Relaxed structures from a DFT study of H2 adsorbed on Rh(111) precovered with 1.3 acac per nm²

They can include metastable forms and reference structures, such as a clean host or a free molecule. Learned potentials proposed many of the starting structures, and made any amorphous part.

A slab (C10H14O4Rh100), relaxed in rev-vdW-DF2 with the first 50 atoms held:
128
Lattice="13.4753 0 0 -6.7377 11.67 0 0 0 25" pbc="T T F"
Rh 0 1.556 6
Rh 2.695 1.556 6
Rh 5.39 1.556 6
Rh 8.085 1.556 6
Rh 10.78 1.556 6
Rh -1.347 3.89 6
Rh 1.348 3.89 6
Rh 4.043 3.89 6
Rh 6.738 3.89 6
Rh 9.433 3.89 6
Rh -2.695 6.224 6
Rh 0 6.224 6
Rh 2.695 6.224 6
Rh 5.39 6.224 6
Rh 8.085 6.224 6
Rh -4.043 8.558 6
Rh -1.347 8.558 6
Rh 1.348 8.558 6
Rh 4.043 8.558 6
Rh 6.738 8.558 6
Rh -5.39 10.892 6
Rh -2.695 10.892 6
Rh 0 10.892 6
Rh 2.695 10.892 6
Rh 5.39 10.892 6
Rh 1.348 0.778 8.2
Rh 4.043 0.778 8.2
Rh 6.738 0.778 8.2
Rh 9.433 0.778 8.2
Rh 12.128 0.778 8.2
Rh 0 3.112 8.2
Rh 2.695 3.112 8.2
Rh 5.39 3.112 8.2
Rh 8.085 3.112 8.2
Rh 10.78 3.112 8.2
Rh -1.347 5.446 8.2
Rh 1.348 5.446 8.2
Rh 4.043 5.446 8.2
Rh 6.738 5.446 8.2
Rh 9.433 5.446 8.2
Rh -2.695 7.78 8.2
Rh 0 7.78 8.2
Rh 2.695 7.78 8.2
Rh 5.39 7.78 8.2
Rh 8.085 7.78 8.2
Rh -4.043 10.114 8.2
Rh -1.347 10.114 8.2
Rh 1.348 10.114 8.2
Rh 4.043 10.114 8.2
Rh 6.738 10.114 8.2
Rh 1.341 6.996 10.348
Rh -1.347 11.666 10.349
Rh 0.008 0.01 10.39
Rh 10.78 0.003 10.356
Rh -1.344 2.34 10.371
Rh 1.33 2.319 10.367
Rh 4.037 2.333 10.352
Rh 6.739 2.338 10.35
Rh 9.437 2.339 10.352
Rh -2.672 4.668 10.421
Rh 0.002 4.66 10.358
Rh 2.69 4.663 10.353
Rh 5.388 4.674 10.354
Rh 8.096 4.676 10.357
Rh -4.029 7.003 10.378
Rh -1.351 6.975 10.397
Rh 4.012 6.989 10.399
Rh 6.737 7.004 10.356
Rh -5.367 9.32 10.391
Rh -2.692 9.326 10.357
Rh -0.005 9.329 10.355
Rh 2.693 9.338 10.353
Rh 5.397 9.338 10.355
Rh -4.027 11.653 10.389
Rh 1.319 11.657 10.398
Rh 10.752 1.544 12.515
Rh 2.706 1.577 12.515
Rh 5.402 1.613 12.513
Rh 8.085 1.577 12.525
Rh 1.38 3.876 12.543
Rh 4.067 3.898 12.515
Rh 6.745 3.904 12.527
Rh 9.412 3.88 12.526
Rh 5.382 6.23 12.529
Rh 8.052 6.218 12.519
Rh 0.027 6.295 12.535
Rh -1.334 8.569 12.534
Rh 1.381 8.605 12.507
Rh 4.056 8.579 12.53
Rh 6.728 8.562 12.528
Rh -5.385 10.886 12.523
Rh 2.694 10.9 12.53
Rh 5.379 10.879 12.527
Rh 0.008 1.544 12.601
Rh -2.689 6.225 12.584
Rh 2.685 6.238 12.611
Rh -0.016 10.918 12.606
Rh -2.691 10.974 12.557
Rh -1.332 3.878 12.69
Rh -4.037 8.566 12.724
O 1.227 5.915 14.261
O -1.479 10.592 14.258
C 1.012 4.562 14.492
C -1.671 9.235 14.494
O -0.252 1.861 14.607
C -0.447 4.268 14.632
O -2.89 6.519 14.609
C -3.125 8.919 14.661
C -0.978 2.946 14.811
C -3.636 7.59 14.828
H -1.044 5.087 15.055
H -3.71 9.727 15.122
H 10.652 1.898 15.204
H 3.007 4.205 15.242
H 8.016 6.501 15.21
H 0.344 8.905 15.204
C 1.966 3.965 15.504
C -0.691 8.663 15.493
C 11.229 2.75 15.602
H 1.844 2.875 15.555
H 10.603 3.653 15.6
C 8.581 7.353 15.625
H -0.796 7.574 15.565
H 7.933 8.239 15.651
H 1.749 4.397 16.499
H -0.886 9.112 16.485
H 11.505 2.503 16.642
H 8.871 7.087 16.657
